Relaxed structures: Fm-3m SrO(100) on Cmce Bi2TeO6(010)

2 cells of SrO(100) on 1 of Bi2TeO6(010), with [010] along [100]; the film is strained by +4.4% and +4.1% in the plane and −1.9% along its normal. The learned potential PET-MAD placed the film on the substrate, for up to three pairs of terminations. DFT then relaxed up to 6 Å on each side of the interface, with the rest of the substrate held and the rest of the film rigid, and the same atoms of each slab alone.

The interface (12 Bi, 50 O, 14 Sr and 6 Te atoms), relaxed in r2SCAN+rVV10:
82
Lattice="5.362 0 0 0 5.3732 0 0 0 56" pbc="T T F"
O 1.271 0.973 7.192
O 3.954 1.718 7.189
Bi 2.907 0.309 8.24
Bi 0.225 2.377 8.249
O 5.21 0.562 9.514
O 2.529 2.119 9.516
O 4.227 3.772 10.832
O 1.545 4.286 10.831
Te 5.325 0.004 11.323
Te 2.643 2.679 11.324
O 3.744 1.099 11.789
O 1.063 1.587 11.787
O 2.681 3.08 13.16
O 0 4.98 13.16
Bi 0 2.739 14.174
Bi 2.681 5.321 14.174
O 1.341 4.03 15.442
O 4.021 4.03 15.442
O 1.341 1.343 15.48
O 4.021 1.343 15.48
Bi 0 0.052 16.748
Bi 2.681 2.635 16.748
O 2.681 0.393 17.762
O 0 2.293 17.762
O 1.341 4.03 19.142
O 4.021 4.03 19.142
Te 2.681 0 19.584
Te 0 2.687 19.584
O 1.341 1.343 20.025
O 4.021 1.343 20.025
O 0 3.08 21.405
O 2.681 4.98 21.405
Bi 2.681 2.739 22.419
Bi 0 5.321 22.419
O 1.341 1.343 23.725
O 4.021 1.343 23.725
O 1.341 4.03 23.687
O 4.021 4.03 23.687
Bi 2.681 0.052 24.993
Bi 0 2.635 24.993
O 0 0.393 26.007
O 2.681 2.293 26.007
O 4.317 3.763 27.425
O 1.599 4.256 27.406
Te 2.714 2.677 27.841
Te 0.031 5.364 27.829
O 3.822 1.07 28.273
O 1.122 1.585 28.275
O 2.823 3.16 29.637
O 0.116 4.886 29.67
Bi 5.151 2.911 30.544
Bi 2.473 5.197 31.326
O 1.2 3.715 31.903
O 3.952 3.915 31.917
O 2.469 0.097 33.54
Sr 2.578 2.545 33.668
Sr 5.227 5.13 33.701
O 5.118 2.166 33.865
Sr 5.216 2.475 36.201
O 2.515 2.572 36.192
O 5.204 5.101 36.207
Sr 2.531 5.201 36.202
Sr 2.525 2.491 38.714
O 5.206 2.491 38.714
O 2.525 5.178 38.714
Sr 5.206 5.178 38.714
O 2.525 2.491 41.239
Sr 5.206 2.491 41.239
Sr 2.525 5.178 41.239
O 5.206 5.178 41.239
Sr 2.525 2.491 43.764
O 5.206 2.491 43.764
O 2.525 5.178 43.764
Sr 5.206 5.178 43.764
O 2.519 2.486 46.302
Sr 5.209 2.494 46.294
Sr 2.528 5.181 46.294
O 5.2 5.173 46.302
O 5.204 2.478 48.73
O 2.523 5.165 48.73
Sr 2.523 2.49 48.779
Sr 5.204 5.176 48.779

The strained slab of Fm-3m SrO(100) alone (14 O and 14 Sr atoms), relaxed in r2SCAN+rVV10:
28
Lattice="5.362 0 0 0 5.3732 0 0 0 28.8" pbc="T T F"
Sr 2.523 2.466 6.87
O 5.212 2.453 6.916
O 2.527 5.142 6.916
Sr 5.207 5.154 6.87
O 2.524 2.461 9.33
O 5.208 5.148 9.33
Sr 5.21 2.466 9.354
Sr 2.526 5.154 9.354
Sr 2.527 2.465 11.877
O 5.208 2.465 11.877
O 2.527 5.151 11.877
Sr 5.208 5.151 11.877
O 2.527 2.465 14.402
Sr 5.208 2.465 14.402
Sr 2.527 5.151 14.402
O 5.208 5.151 14.402
Sr 2.527 2.465 16.927
O 5.208 2.465 16.927
O 2.527 5.151 16.927
Sr 5.208 5.151 16.927
O 2.521 2.459 19.465
Sr 5.211 2.467 19.458
O 5.202 5.146 19.465
Sr 2.53 5.154 19.458
Sr 2.525 2.463 21.942
O 5.206 2.452 21.893
O 2.525 5.138 21.893
Sr 5.206 5.15 21.942
